Relaxed point defects in ThNbC2 (R-3m)

Each is one defect in a periodic cell, named by the atoms that it adds and removes. Nearby atoms may have rearranged, and its site needn't be the most stable one. Unless it was free, the lattice is the bulk crystal's, which may come from another functional.

One C vacancy (C31Nb16Th16), relaxed in r2SCAN:
63
Lattice="6.7811 -3.9151 -5.8468 0 7.8302 -5.8468 6.7811 3.9151 5.8468" pbc="T T T"
Th 6.781 3.915 -11.601
C 6.781 1.941 -9.969
C 5.072 4.902 -9.969
C 8.491 4.902 -9.969
Nb 6.781 0.077 -8.797
Nb 3.457 5.834 -8.797
Nb 10.105 5.834 -8.797
Th 6.781 1.958 -5.795
Th 5.086 4.894 -5.795
Th 8.476 4.894 -5.795
C 3.395 0 -4.152
C 6.781 0.011 -4.164
C 10.168 0 -4.152
C 1.698 2.94 -4.152
C 5.054 2.918 -4.175
C 8.508 2.918 -4.175
C 11.865 2.94 -4.152
C 3.4 5.867 -4.164
C 6.781 5.909 -4.175
C 10.162 5.867 -4.164
C 5.084 8.805 -4.152
C 8.478 8.805 -4.152
Nb 6.781 -1.715 -2.993
Nb 1.905 6.73 -2.993
Nb 11.657 6.73 -2.993
Nb 5.018 1.021 -2.949
Nb 8.544 1.021 -2.949
Nb 3.393 3.835 -2.949
Nb 10.169 3.835 -2.949
Nb 6.781 3.915 -2.882
Nb 5.156 6.889 -2.949
Nb 8.406 6.889 -2.949
C 5.113 -0.987 -1.717
C 8.449 -0.987 -1.717
C 3.396 1.961 -1.716
C 6.781 2.009 -1.711
C 10.167 1.961 -1.716
C 1.702 4.922 -1.717
C 5.13 4.868 -1.711
C 8.432 4.868 -1.711
C 11.86 4.922 -1.717
C 3.37 7.811 -1.717
C 6.781 7.824 -1.716
C 10.192 7.811 -1.717
Th 3.399 0.005 -0.052
Th 10.163 0.005 -0.052
Th 1.704 2.941 -0.052
Th 11.858 2.941 -0.052
Th 5.086 8.799 -0.052
Th 8.476 8.799 -0.052
Th 6.781 0.034 -0.031
Th 5.084 2.935 0.011
Th 8.479 2.935 0.011
Th 3.42 5.856 -0.031
Th 6.781 5.875 0.011
Th 10.143 5.856 -0.031
C 6.781 3.915 1.706
Nb 6.781 2 2.93
Nb 5.123 4.873 2.93
Nb 8.44 4.873 2.93
C 5.107 2.949 4.148
C 8.455 2.949 4.148
C 6.781 5.848 4.148
